Relaxed point defects in BaAu2O4 (I41/a)

Each is one defect in a periodic cell, named by the atoms that it adds and removes. Nearby atoms may have rearranged, and its site needn't be the most stable one. Unless it was free, the lattice is the bulk crystal's, which may come from another functional.

O in place of one Au atom (Au19Ba10O41, charge +1, atomic moments summing to 1.7 μB), loosely relaxed in r2SCAN:
70
Lattice="0 0 -10.2689 9.7089 3.2363 -5.1345 3.2363 -9.7089 -5.1345" pbc="T T T"
O 11.802 -6.547 -18.682
Au 11.318 -4.847 -17.929
O 8.759 -6.584 -17.169
O 10.684 -3.132 -17.158
Ba 6.503 -8.053 -16.731
O 11.418 -5.77 -16.156
O 8.014 -3.894 -16.217
Au 9.7 -6.48 -15.399
Au 9.724 -3.219 -15.399
Au 9.709 -0.014 -15.397
O 7.984 -7.149 -14.599
O 11.428 -2.554 -14.575
O 7.976 -0.646 -14.602
O 5.171 -8.895 -14.508
Ba 6.484 -4.841 -14.125
O 10.669 -6.405 -13.652
O 8.766 -3.323 -13.65
O 4.203 -6.349 -13.626
O 10.638 0.105 -13.623
Au 4.877 -8.045 -12.802
Au 4.851 -1.615 -12.833
Au 8.083 -1.61 -12.846
O 7.436 -6.378 -12.021
O 5.514 -3.329 -12.026
O 7.389 0.095 -12.036
Ba 3.253 -4.83 -11.537
Ba 9.713 -4.829 -11.543
Ba 9.69 1.614 -11.512
O 4.729 -7.129 -11.051
O 1.72 -2.62 -11.07
O 8.193 -2.582 -11.093
O 4.707 -0.665 -11.074
Au 6.47 -6.475 -10.265
Au 6.48 -3.236 -10.269
Au 6.427 -0.019 -10.277
O 8.191 -5.832 -9.46
O 8.156 0.59 -9.472
O 4.764 -3.883 -9.446
O 11.24 -3.915 -9.438
Ba 3.198 -8.035 -8.976
Ba 3.21 -1.653 -8.97
Ba 9.728 -1.639 -9
O 5.508 -6.565 -8.51
O 7.456 -3.147 -8.52
O 5.489 -0.113 -8.511
Au 8.143 1.589 -7.753
Au 4.856 -4.85 -7.69
Au 8.106 -4.86 -7.705
Au 1.618 -4.838 -7.678
Au 4.847 1.608 -7.701
O 2.273 -6.562 -6.864
O 4.202 -3.131 -6.889
O 2.247 -0.079 -6.861
O 8.781 -0.117 -6.907
Ba 6.484 -1.628 -6.437
O 8.279 2.718 -6.093
O 4.951 -5.823 -5.937
O 1.527 -3.867 -5.928
O 4.944 0.645 -5.942
O 9.689 2.943 -5.678
Au 3.24 -6.48 -5.113
Au 3.255 -3.222 -5.132
Au 3.225 0.004 -5.114
O 4.971 -2.565 -4.327
O 1.498 -0.599 -4.261
Ba 6.479 1.592 -3.888
O 2.312 -3.319 -3.368
O 4.202 0.108 -3.368
Au 1.603 -1.646 -2.545
O 0.783 0.025 -1.683

O in place of one Au atom (Au19Ba10O41, charge -1), loosely relaxed in r2SCAN:
70
Lattice="0 0 -10.2689 9.7089 3.2363 -5.1345 3.2363 -9.7089 -5.1345" pbc="T T T"
O 12.24 -6.48 -18.794
Au 11.369 -4.816 -17.968
O 8.764 -6.56 -17.195
O 10.625 -3.143 -17.155
Ba 6.426 -8.116 -16.7
O 11.45 -5.882 -16.262
O 7.969 -3.885 -16.2
Au 9.71 -6.479 -15.429
Au 9.698 -3.26 -15.385
Au 9.686 0.029 -15.412
O 3.285 -9.467 -14.839
O 7.98 -7.107 -14.61
O 11.427 -2.627 -14.583
O 7.99 -0.695 -14.59
O 4.726 -9.086 -14.465
Ba 6.481 -4.842 -14.099
O 10.654 -6.383 -13.671
O 10.672 0.084 -13.656
O 4.185 -6.318 -13.606
O 8.764 -3.376 -13.622
Au 8.078 -8.07 -12.848
Au 4.808 -8.035 -12.768
Au 8.099 -1.654 -12.83
Au 4.843 -1.622 -12.841
Au 11.331 -1.64 -12.84
O 7.426 -6.348 -12.028
O 5.486 -3.34 -12.015
O 7.446 0.072 -12.038
Ba 9.821 -4.936 -11.524
Ba 3.187 -4.817 -11.522
Ba 9.727 1.545 -11.53
O 8.189 -2.622 -11.073
O 1.692 -2.526 -11.079
O 4.745 -0.653 -11.087
O 4.763 -7.064 -11.032
Au 6.494 -6.434 -10.252
Au 6.456 -3.227 -10.261
Au 6.479 -0.002 -10.283
O 8.212 -5.784 -9.455
O 8.213 0.652 -9.496
O 4.727 -3.857 -9.445
O 11.248 -3.823 -9.433
Ba 3.187 -1.602 -9.016
Ba 9.676 -1.605 -8.974
Ba 3.276 -8.185 -8.926
O 5.536 -6.535 -8.496
O 7.402 -3.121 -8.493
O 5.475 -0.089 -8.538
Au 4.85 -4.825 -7.692
Au 8.088 -4.837 -7.696
Au 8.005 1.592 -7.694
O 2.32 -6.572 -6.885
O 4.16 -3.112 -6.895
O 2.243 -0.065 -6.888
O 8.706 -0.113 -6.887
Ba 6.445 -1.59 -6.413
O 4.937 0.68 -5.957
O 7.638 2.414 -5.964
O 4.975 -5.794 -5.935
O 1.504 -3.926 -5.945
Au 3.237 -0.003 -5.153
Au 3.256 -6.446 -5.119
Au 3.216 -3.27 -5.121
O 1.54 -0.747 -4.402
O 4.937 -2.598 -4.323
Ba 6.502 1.616 -3.879
O 2.25 -3.414 -3.371
O 4.244 0.095 -3.419
Au 1.636 -1.603 -2.604
O 1.174 0.163 -1.901

O in place of one Au atom (Au19Ba10O41, charge -3), loosely relaxed in r2SCAN:
70
Lattice="0 0 -10.2689 9.7089 3.2363 -5.1345 3.2363 -9.7089 -5.1345" pbc="T T T"
O 11.754 -6.646 -18.687
Au 11.397 -4.812 -17.917
O 8.842 -6.507 -17.187
O 10.669 -3.052 -17.155
Ba 6.485 -8.031 -16.755
O 7.989 -3.835 -16.228
O 11.511 -5.75 -16.145
Au 9.777 -6.436 -15.405
Au 9.725 -3.24 -15.4
Au 9.631 -0.044 -15.44
O 5.458 -8.487 -14.565
O 8.054 -7.081 -14.629
O 11.46 -2.678 -14.571
O 7.94 -0.77 -14.61
Ba 6.504 -4.883 -14.135
O 9.816 2.673 -13.984
O 10.638 0.001 -13.69
O 10.702 -6.394 -13.643
O 4.194 -6.195 -13.591
O 8.792 -3.428 -13.629
Au 8.09 -8.056 -12.871
Au 4.836 -1.657 -12.869
Au 4.932 -7.891 -12.8
Au 8.097 -1.712 -12.843
Au 11.33 -1.678 -12.847
O 7.442 0.017 -12.058
O 7.439 -6.334 -12.016
O 5.513 -3.364 -12.048
Ba 9.713 1.608 -11.602
Ba 9.866 -4.991 -11.485
Ba 3.205 -4.804 -11.491
O 8.21 -2.68 -11.087
O 1.626 -2.62 -11.139
O 4.732 -0.676 -11.126
O 4.683 -7.06 -10.958
Au 6.446 -3.221 -10.277
Au 6.461 -0.033 -10.309
Au 6.453 -6.407 -10.249
O 8.206 -5.793 -9.454
O 4.687 -3.73 -9.457
O 8.202 0.617 -9.531
O 11.292 -3.88 -9.437
Ba 2.835 -1.293 -9.161
Ba 9.699 -1.635 -9.001
Ba 3.328 -8.193 -8.875
O 5.444 -0.091 -8.571
O 5.505 -6.439 -8.491
O 7.391 -3.113 -8.509
Au 8.112 -4.816 -7.707
Au 4.798 -4.723 -7.719
Au 7.992 1.539 -7.717
O 2.337 -6.603 -6.867
O 4.064 -3.027 -6.944
O 8.65 -0.186 -6.921
O 2.243 0.032 -6.896
Ba 6.364 -1.604 -6.475
O 4.963 -5.695 -5.964
O 1.466 -3.924 -5.972
O 4.927 0.684 -5.981
O 7.606 2.333 -5.987
Au 3.179 -3.265 -5.156
Au 3.229 0.011 -5.173
Au 3.289 -6.441 -5.109
O 4.921 -2.632 -4.357
O 1.537 -0.744 -4.416
Ba 6.461 1.556 -3.895
O 2.24 -3.454 -3.399
O 4.225 0.053 -3.432
Au 1.619 -1.64 -2.633
O 1.233 0.108 -1.859

O in place of one Au atom (Au19Ba10O41, charge -2, atomic moments summing to 0.9 μB), loosely relaxed in r2SCAN:
70
Lattice="0 0 -10.2689 9.7089 3.2363 -5.1345 3.2363 -9.7089 -5.1345" pbc="T T T"
O 11.781 -6.402 -19.069
Au 11.333 -4.774 -17.979
O 8.782 -6.548 -17.199
O 10.681 -3.07 -17.126
Ba 6.426 -8.092 -16.726
O 11.463 -5.842 -16.275
O 7.994 -3.858 -16.211
Au 9.738 -6.469 -15.439
Au 9.724 -3.244 -15.381
Au 9.652 -0.01 -15.426
O 5.186 -8.726 -14.559
O 8.021 -7.103 -14.619
O 11.453 -2.64 -14.568
O 7.962 -0.742 -14.599
Ba 6.511 -4.861 -14.113
O 10.692 -6.399 -13.687
O 10.642 0.045 -13.667
O 4.21 -6.242 -13.601
O 8.792 -3.406 -13.616
Au 8.089 -8.068 -12.858
Au 4.84 -1.648 -12.853
Au 4.928 -7.944 -12.803
Au 8.103 -1.689 -12.834
Au 11.332 -1.651 -12.837
O 7.436 0.041 -12.056
O 7.456 -6.34 -12.016
O 5.522 -3.352 -12.031
Ba 9.875 -4.975 -11.504
Ba 3.219 -4.8 -11.506
Ba 9.712 1.556 -11.536
O 8.215 -2.655 -11.078
O 1.649 -2.567 -11.109
O 4.733 -0.672 -11.107
O 4.731 -7.056 -10.999
Au 6.48 -6.415 -10.251
Au 6.466 -3.22 -10.266
Au 6.464 -0.026 -10.303
O 8.219 -5.784 -9.456
O 8.203 0.625 -9.526
O 4.716 -3.771 -9.443
O 11.254 -3.772 -9.447
Ba 3.024 -1.458 -9.074
Ba 9.685 -1.602 -8.977
Ba 3.297 -8.181 -8.937
O 0.133 -0.397 -8.731
O 5.462 -0.097 -8.556
O 5.521 -6.481 -8.499
O 7.411 -3.113 -8.498
Au 4.832 -4.768 -7.707
Au 8.104 -4.828 -7.701
Au 7.992 1.553 -7.718
O 2.349 -6.575 -6.883
O 4.11 -3.068 -6.917
O 8.668 -0.156 -6.901
O 2.249 -0.015 -6.9
Ba 6.403 -1.607 -6.447
O 4.986 -5.744 -5.953
O 1.486 -3.914 -5.953
O 4.926 0.671 -5.968
O 7.594 2.341 -5.991
Au 3.224 -0.005 -5.169
Au 3.287 -6.426 -5.117
Au 3.201 -3.264 -5.134
O 1.528 -0.752 -4.417
O 4.935 -2.622 -4.337
Ba 6.437 1.552 -3.895
O 2.253 -3.428 -3.377
O 4.207 0.055 -3.419
Au 1.611 -1.618 -2.62
O 1.146 0.137 -1.9

Ba in place of one O atom (Au20Ba11O39, charge +2, atomic moments summing to 1.8 μB), loosely relaxed in r2SCAN:
70
Lattice="0 0 -10.2689 9.7089 3.2363 -5.1345 3.2363 -9.7089 -5.1345" pbc="T T T"
O 12.225 -6.393 -18.614
Au 11.162 -4.736 -17.985
O 8.873 -6.538 -17.242
O 10.476 -3.047 -17.213
O 7.942 -3.938 -16.255
O 11.356 -5.663 -16.184
Au 9.698 -6.442 -15.427
Au 9.623 -3.212 -15.425
Au 9.734 0.051 -15.426
O 8.013 -7.201 -14.645
O 11.349 -2.572 -14.635
O 8.025 -0.644 -14.626
Ba 5.622 -7.994 -14.232
Ba 6.437 -4.679 -14.143
O 4.022 -6.234 -13.688
O 8.702 -3.319 -13.659
O 10.686 0.124 -13.662
O 10.591 -6.355 -13.646
Au 4.872 -1.647 -12.859
Au 8.064 -1.593 -12.86
Au 11.285 -1.628 -12.876
O 7.273 -6.472 -12.127
O 11.854 -3.356 -12.055
O 7.412 0.128 -12.055
Au 3.91 -8.531 -12.037
O 5.422 -3.362 -12.004
Ba 3.146 -4.847 -11.608
Ba 9.585 -4.832 -11.579
Ba 9.733 1.441 -11.464
O 8.113 -2.551 -11.104
O 1.744 -2.506 -11.084
O 4.745 -0.663 -11.1
O 4.597 -7.007 -10.917
Au 6.417 -6.515 -10.293
Au 6.429 -3.264 -10.28
Au 6.468 -0.007 -10.295
Au 0.068 0.009 -10.244
O 8.165 -5.901 -9.504
O 11.079 -3.841 -9.503
O 8.164 0.683 -9.474
O 4.755 -3.993 -9.44
Ba 3.343 -1.844 -8.995
Ba 9.632 -1.582 -9.023
Ba 3.173 -8.089 -8.812
O 5.5 -6.6 -8.535
O 7.397 -3.165 -8.543
O 5.553 -0.14 -8.527
Au 8.079 -4.871 -7.762
Au 4.864 -4.93 -7.673
Au 5.004 1.599 -7.691
Au 8.076 1.649 -7.726
Ba 6.798 -8.085 -6.96
O 2.401 -0.113 -7.003
O 4.243 -3.214 -6.86
O 8.773 -0.044 -6.913
Ba 6.525 -1.634 -6.433
O 1.523 -3.945 -5.959
O 5.096 0.651 -5.963
O 7.914 2.618 -6.011
O 4.918 -5.988 -5.947
Au 3.098 -6.42 -5.159
Au 3.355 -0.038 -5.233
Au 3.22 -3.252 -5.143
O 4.938 -2.579 -4.352
O 1.622 -0.562 -4.335
Ba 6.659 1.654 -3.903
O 4.423 0.043 -3.552
O 2.184 -3.272 -3.43
Au 1.692 -1.541 -2.569
O 1.218 0.172 -1.606

Ba in place of one O atom (Au20Ba11O39, charge +3, atomic moments summing to 0.9 μB), loosely relaxed in r2SCAN:
70
Lattice="0 0 -10.2689 9.7089 3.2363 -5.1345 3.2363 -9.7089 -5.1345" pbc="T T T"
O 12.461 -6.251 -18.631
Au 11.207 -4.745 -17.943
O 8.958 -6.464 -17.225
O 10.443 -3.092 -17.173
O 11.452 -5.714 -16.191
O 7.905 -3.895 -16.205
Au 9.759 -6.393 -15.407
Au 9.598 -3.214 -15.377
Au 9.704 0.04 -15.399
Ba 5.888 -8.287 -14.726
O 8.047 -7.063 -14.626
O 11.336 -2.579 -14.595
O 7.998 -0.662 -14.603
Ba 6.437 -4.757 -14.074
O 4.108 -6.532 -13.653
O 10.616 -6.341 -13.617
O 8.673 -3.31 -13.613
O 10.622 0.111 -13.616
Au 8.192 -8.02 -12.822
Au 4.834 -1.681 -12.843
Au 8.015 -1.588 -12.823
Au 11.264 -1.627 -12.834
Au 4.161 -8.293 -12.403
O 7.455 -6.327 -12.052
O 7.352 0.139 -12.034
O 5.34 -3.376 -11.934
Ba 3.089 -4.852 -11.58
Ba 9.631 -4.768 -11.54
Ba 9.681 1.507 -11.419
O 4.721 -6.986 -11.069
O 8.048 -2.544 -11.063
O 4.633 -0.582 -11.137
O 1.723 -2.499 -11.038
Au 6.466 -6.44 -10.326
Au 6.36 0.025 -10.294
Au 6.37 -3.254 -10.23
O 8.166 -5.909 -9.409
O 4.703 -4.01 -9.394
O 11.099 -3.824 -9.448
O 8.075 0.654 -9.447
Ba 9.577 -1.58 -8.996
Ba 3.173 -8.105 -8.882
Ba 3.298 -1.929 -8.911
O 5.37 -6.58 -8.658
O 5.35 -0.071 -8.566
O 7.33 -3.14 -8.489
Au 8.069 -4.821 -7.705
Au 8.049 1.64 -7.712
Au 4.837 -4.969 -7.646
Ba 6.941 -7.979 -7.359
O 2.218 -6.575 -6.901
O 2.213 -0.135 -6.921
O 8.733 -0.053 -6.885
O 4.24 -3.27 -6.787
Ba 6.451 -1.609 -6.391
O 5.029 0.71 -5.987
O 7.928 2.633 -6.01
O 4.952 -6.102 -5.949
O 1.487 -3.936 -5.927
Au 3.323 -9.664 -5.201
Au 3.322 -0.059 -5.246
Au 3.134 -6.523 -5.129
Au 3.195 -3.313 -5.088
O 4.921 -2.685 -4.289
O 1.628 -0.609 -4.311
Ba 6.742 1.655 -3.932
O 4.546 -0.056 -3.68
O 2.151 -3.327 -3.38
Au 1.709 -1.567 -2.548
O 1.309 0.194 -1.656

Ba in place of one O atom (Au20Ba11O39, charge +1, atomic moments summing to 0.9 μB), loosely relaxed in r2SCAN:
70
Lattice="0 0 -10.2689 9.7089 3.2363 -5.1345 3.2363 -9.7089 -5.1345" pbc="T T T"
O 12.302 -6.351 -18.548
Au 11.176 -4.717 -17.972
O 8.87 -6.52 -17.251
O 10.454 -3.03 -17.215
O 7.931 -3.919 -16.251
O 11.351 -5.64 -16.167
Au 9.69 -6.434 -15.432
Au 9.619 -3.21 -15.42
Au 9.712 0.041 -15.442
O 8.002 -7.195 -14.654
O 11.354 -2.597 -14.63
O 8.006 -0.658 -14.632
Ba 5.601 -8.007 -14.237
Ba 6.454 -4.699 -14.13
O 10.578 -6.352 -13.659
O 4.035 -6.204 -13.681
O 10.666 0.115 -13.674
O 8.716 -3.336 -13.647
Au 4.869 -1.662 -12.872
Au 8.063 -1.607 -12.864
Au 11.28 -1.629 -12.884
O 7.282 -6.461 -12.107
O 7.405 0.116 -12.073
Au 3.919 -8.508 -11.995
O 5.422 -3.374 -12.009
O 11.872 -3.342 -12.05
Ba 3.145 -4.862 -11.601
Ba 9.638 -4.879 -11.563
Ba 9.722 1.449 -11.473
O 1.733 -2.556 -11.107
O 8.117 -2.567 -11.108
O 4.738 -0.684 -11.113
O 4.603 -7.004 -10.866
Au 6.428 -6.505 -10.272
Au 6.426 -3.263 -10.283
Au 6.463 -0.011 -10.311
Au 0.168 -0.004 -10.172
O 8.176 -5.874 -9.5
O 11.093 -3.816 -9.49
O 8.166 0.674 -9.512
O 4.746 -3.977 -9.442
Ba 3.296 -1.822 -9.025
Ba 9.625 -1.565 -9.03
Ba 3.189 -8.132 -8.762
O 5.516 -6.585 -8.509
O 7.388 -3.146 -8.543
O 5.523 -0.14 -8.55
Au 8.075 -4.852 -7.761
Au 4.86 -4.91 -7.673
Au 4.99 1.604 -7.699
Au 8.023 1.637 -7.737
Ba 6.811 -8.106 -6.956
O 2.403 -0.126 -6.998
O 4.222 -3.19 -6.882
O 8.744 -0.052 -6.927
Ba 6.508 -1.617 -6.446
O 1.515 -3.93 -5.975
O 5.087 0.653 -5.973
O 7.812 2.574 -6.032
O 4.927 -5.955 -5.941
Au 3.11 -6.401 -5.151
Au 3.217 -3.253 -5.153
Au 3.359 -0.045 -5.235
O 4.945 -2.599 -4.363
O 1.627 -0.573 -4.336
Ba 6.689 1.683 -3.945
O 4.443 0.035 -3.562
O 2.188 -3.299 -3.439
Au 1.697 -1.557 -2.571
O 1.274 0.163 -1.605

Ba in place of one Au atom (Au19Ba11O40, charge -1), loosely relaxed in r2SCAN:
70
Lattice="0 0 -10.2689 9.7089 3.2363 -5.1345 3.2363 -9.7089 -5.1345" pbc="T T T"
O 11.643 -6.708 -18.437
Au 11.295 -4.862 -17.861
O 10.714 -3.038 -17.171
O 8.748 -6.49 -17.122
Ba 6.574 -8.051 -16.741
O 8.014 -3.828 -16.218
O 11.4 -5.665 -16.06
Au 9.705 -6.435 -15.358
Au 9.743 -3.191 -15.417
Au 9.691 -0.04 -15.433
O 5.445 -8.8 -14.556
O 8.006 -7.128 -14.587
O 11.457 -2.548 -14.596
O 7.997 -0.724 -14.6
Ba 6.503 -4.875 -14.146
O 8.792 -3.377 -13.659
O 10.674 0.111 -13.679
O 10.672 -6.409 -13.617
O 4.223 -6.302 -13.629
Au 4.857 -1.672 -12.851
Au 4.967 -7.999 -12.83
Au 8.108 -1.677 -12.843
Au 11.322 -1.61 -12.837
O 7.396 -6.375 -12.027
O 5.545 -3.377 -12.039
O 7.439 0.032 -12.046
Ba 9.669 -4.925 -11.559
Ba 3.231 -4.797 -11.538
Ba 9.643 1.61 -11.53
O 8.205 -2.632 -11.086
O 1.641 -2.384 -11.065
O 4.775 -0.688 -11.103
O 4.708 -7.076 -11.046
Au 6.444 -6.437 -10.255
Au 6.474 -3.239 -10.271
Ba 0.027 -0.046 -10.251
Au 6.498 -0.038 -10.288
O 11.297 -4.085 -9.477
O 4.742 -3.841 -9.456
O 8.232 0.602 -9.495
O 8.167 -5.788 -9.44
Ba 3.287 -8.068 -9.004
Ba 9.715 -1.674 -9.007
Ba 3.291 -1.554 -8.975
O 5.502 -6.506 -8.498
O 7.402 -3.097 -8.503
O 5.551 -0.102 -8.514
Au 4.833 -4.8 -7.699
Au 8.083 -4.805 -7.692
Au 7.978 1.529 -7.712
Au 4.856 1.616 -7.704
O 2.259 -6.569 -6.865
O 4.151 -3.101 -6.88
O 8.715 -0.176 -6.916
O 2.275 -0.064 -6.929
Ba 6.442 -1.608 -6.396
O 4.939 0.646 -5.957
O 7.518 2.347 -5.987
O 4.943 -5.756 -5.943
O 1.481 -3.905 -5.946
Au 3.237 -0.042 -5.184
Au 3.249 -6.445 -5.112
Au 3.198 -3.276 -5.122
O 1.537 -0.795 -4.481
O 4.932 -2.652 -4.323
Ba 6.365 1.579 -3.807
O 2.227 -3.422 -3.367
O 4.19 0.015 -3.418
Au 1.64 -1.598 -2.682
O 1.276 0.251 -2.105

Au in place of one O atom (Au21Ba10O39, charge -1), loosely relaxed in r2SCAN:
70
Lattice="0 0 -10.2689 9.7089 3.2363 -5.1345 3.2363 -9.7089 -5.1345" pbc="T T T"
O 11.768 -6.631 -18.876
Au 11.335 -4.87 -17.997
O 8.789 -6.545 -17.184
O 10.749 -3.129 -17.139
Ba 6.646 -8.06 -16.84
O 11.445 -5.821 -16.232
O 8.03 -3.874 -16.203
Au 9.728 -6.482 -15.423
Au 9.756 -3.244 -15.397
Au 9.682 -0.026 -15.439
Au 4.83 -8.906 -14.709
O 8.005 -7.135 -14.611
O 11.458 -2.601 -14.555
O 7.988 -0.72 -14.604
Ba 6.52 -4.877 -14.078
O 10.681 -6.448 -13.688
O 10.669 0.082 -13.687
O 8.804 -3.377 -13.64
O 4.174 -6.15 -13.522
Au 8.06 -8.093 -12.834
Au 4.856 -1.674 -12.81
Au 8.122 -1.669 -12.844
Au 4.939 -7.809 -12.554
O 7.428 0.039 -12.059
O 7.444 -6.354 -11.974
O 5.562 -3.362 -11.987
Ba 9.682 1.664 -11.667
Ba 9.791 -4.909 -11.565
Ba 3.219 -4.767 -11.473
O 8.248 -2.626 -11.087
O 1.673 -2.537 -11.097
O 4.741 -0.695 -11.063
O 4.727 -6.815 -10.718
Au 6.488 -0.037 -10.298
Au 6.531 -3.224 -10.24
Au 6.56 -6.372 -10.145
O 8.258 0.599 -9.58
O 11.257 -3.873 -9.463
O 8.348 -5.767 -9.449
O 4.816 -3.831 -9.387
Ba 3.251 -8.083 -8.985
Ba 9.766 -1.63 -9.003
Ba 3.284 -1.677 -8.934
O 7.497 -3.092 -8.488
O 5.502 -0.106 -8.531
O 5.686 -6.473 -8.365
Au 7.953 1.473 -7.794
Au 1.643 -4.846 -7.687
Au 8.183 -4.808 -7.7
Au 4.918 -4.794 -7.626
O 2.353 -6.538 -6.856
O 4.182 -3.095 -6.867
O 8.715 -0.199 -6.939
O 2.258 -0.011 -6.877
Ba 6.47 -1.619 -6.403
O 7.41 2.248 -6.08
O 1.518 -3.83 -5.96
O 4.9 0.619 -5.955
O 5.017 -5.766 -5.878
Au 9.314 3.027 -5.402
Au 3.278 -6.39 -5.062
Au 3.241 -3.235 -5.113
Au 3.2 -0.046 -5.141
O 1.463 -0.724 -4.395
O 4.974 -2.629 -4.297
Ba 6.39 1.529 -3.852
O 2.302 -3.365 -3.359
O 4.159 0.009 -3.371
Au 1.559 -1.648 -2.627
O 0.8 0.042 -1.921

One Ba vacancy (Au48Ba23O96, charge -2), loosely relaxed in r2SCAN:
167
Lattice="6.4726 -6.4726 10.2689 -6.4726 6.4726 10.2689 -6.4726 -12.9452 0" pbc="T T T"
O -1.731 -3.88 0.806
Ba -3.234 -8.081 1.299
O -5.493 -9.605 1.768
O -0.988 -0.099 1.768
Au -4.815 -11.323 2.575
Au -1.613 -4.837 2.564
O -4.153 -13.043 3.377
O -2.22 -9.581 3.352
O -4.208 -6.575 3.383
O -2.276 -3.126 3.383
Ba -6.471 -8.246 3.974
Ba -0.008 -1.459 3.971
O -4.862 -10.357 4.312
O -1.498 -5.808 4.314
O -4.985 -3.894 4.315
O 1.524 -3.856 4.321
O -1.617 0.651 4.309
Au -3.213 -12.949 5.149
Au -3.181 -9.664 5.115
Au -3.223 -6.451 5.128
Au -3.261 -3.249 5.129
Au -3.299 -0.035 5.115
O -1.459 -8.986 5.924
O -4.943 -7.076 5.943
O 1.53 -7.128 5.938
O -1.54 -2.623 5.942
O -5.021 -0.705 5.928
O -4.874 -13.698 5.955
O -8.079 -8.952 5.957
Ba -0.015 -11.302 6.424
Ba -6.511 -4.864 6.409
Ba 0.026 -4.838 6.406
O -2.236 -12.851 6.893
O -4.097 -9.718 6.879
O -8.82 -6.317 6.906
O -2.246 -6.341 6.882
O -4.239 -3.358 6.882
O 2.332 -3.388 6.9
O -2.381 0.019 6.879
O -4.244 3.148 6.895
Au -1.603 -14.566 7.711
Au -4.847 -8.057 7.684
Au -1.606 -8.067 7.695
Au 1.615 -8.088 7.701
Au -8.132 -8.032 7.721
Au 1.653 -1.671 7.72
Au -4.876 -1.631 7.696
Au -1.632 -1.644 7.684
O -0.95 -16.287 8.522
O -5.51 -12.935 8.526
O 0.951 -12.83 8.51
O -1.002 -9.808 8.504
O -7.435 -9.711 8.525
O 0.958 -6.369 8.509
O -5.548 -6.343 8.505
O -0.936 -3.359 8.504
O -7.441 -3.328 8.51
O -5.477 0.11 8.506
Ba -3.398 -11.332 8.86
Ba -3.078 1.633 8.86
Ba 3.251 -4.865 9
Ba -9.733 -4.834 9.003
Ba -3.243 -4.85 8.971
O -1.727 -13.587 9.459
O 1.69 -9.052 9.46
O -4.757 -9 9.455
O -8.212 -7.07 9.485
O -1.731 -7.126 9.464
O 4.734 -7.145 9.468
O -4.75 -2.574 9.463
O 1.729 -2.634 9.483
O -1.719 -0.7 9.454
O -8.172 -0.644 9.46
O -4.755 3.883 9.46
Au 0.011 -16.17 10.28
Au -0.005 -12.951 10.275
Au -6.475 -9.661 10.265
Au -0.034 -9.729 10.258
Au -6.479 -6.452 10.276
Au -0.01 -6.468 10.266
Au 6.453 -6.477 10.28
Au -6.471 -3.231 10.267
Au -0.004 -3.25 10.274
Au -6.447 0.028 10.259
Au 0 -0.039 10.264
Au -6.479 3.248 10.274
O -1.709 -16.821 11.08
O -4.761 -12.292 11.068
O 1.719 -12.293 11.075
O -8.187 -10.354 11.068
O -1.745 -10.421 11.056
O -11.244 -5.827 11.081
O -4.741 -5.819 11.075
O 1.71 -5.811 11.067
O -8.191 -3.89 11.068
O -1.741 -3.882 11.075
O -4.734 0.718 11.055
Ba -3.232 -14.553 11.549
Ba -3.237 -8.115 11.537
Ba -3.241 -1.585 11.535
Ba -9.721 -8.096 11.551
Ba 3.225 -8.093 11.569
O -0.935 -13.083 12.05
O -5.502 -9.606 12.031
O 0.932 -9.625 12.016
O -7.428 -6.575 12.042
O -0.979 -6.565 12.021
O -5.5 -3.135 12.02
O 0.946 -3.127 12.04
O -7.414 -0.078 12.017
O -0.975 -0.096 12.03
O -5.548 3.379 12.048
Au -1.627 -11.366 12.83
Au -8.087 -11.314 12.827
Au -4.861 -11.332 12.828
Au 1.601 -11.337 12.834
Au -4.846 -4.855 12.83
Au 1.59 -4.859 12.833
Au 4.808 -4.853 12.843
Au -8.072 -4.842 12.833
Au -1.634 -4.845 12.831
Au -4.853 1.662 12.828
O -2.327 -16.079 13.646
O -4.215 -13.06 13.634
O -8.734 -9.587 13.634
O -2.293 -9.639 13.633
O -4.191 -6.575 13.64
O 2.212 -6.591 13.622
O -2.289 -3.124 13.639
O -4.184 -0.062 13.631
Ba -6.478 -8.077 14.119
Ba -0.036 -8.102 14.105
Ba -6.442 -1.596 14.102
Ba -0.003 -1.623 14.118
O -1.532 -12.32 14.593
O -4.97 -10.372 14.592
O -7.97 -5.776 14.602
O -1.525 -5.806 14.593
O -4.955 -3.893 14.592
O 1.489 -3.924 14.602
O -1.507 0.671 14.592
Au -3.268 -12.935 15.402
Au -9.685 -9.714 15.4
Au -3.25 -9.715 15.397
Au -3.242 -6.466 15.403
Au -3.24 -3.231 15.402
Au 3.205 -3.226 15.419
Au -3.228 0.015 15.396
O -4.989 -13.589 16.219
O -7.965 -9.059 16.219
O -1.537 -9.042 16.209
O -4.963 -7.117 16.213
O -1.519 -2.58 16.212
Ba -6.476 -11.323 16.692
Ba 0.004 -4.868 16.694
O -4.207 -9.795 17.161
O -2.29 -6.362 17.167
O -4.193 -3.336 17.166
O -2.273 0.096 17.16
Au -4.861 -8.076 17.973
Au -1.624 -8.082 17.972
Au -1.622 -1.624 17.973
Au 1.593 -1.61 17.981
O -5.531 -12.832 18.791
O -0.965 -3.343 18.78
Ba -3.243 -4.849 19.261
O -4.743 -9.026 19.737
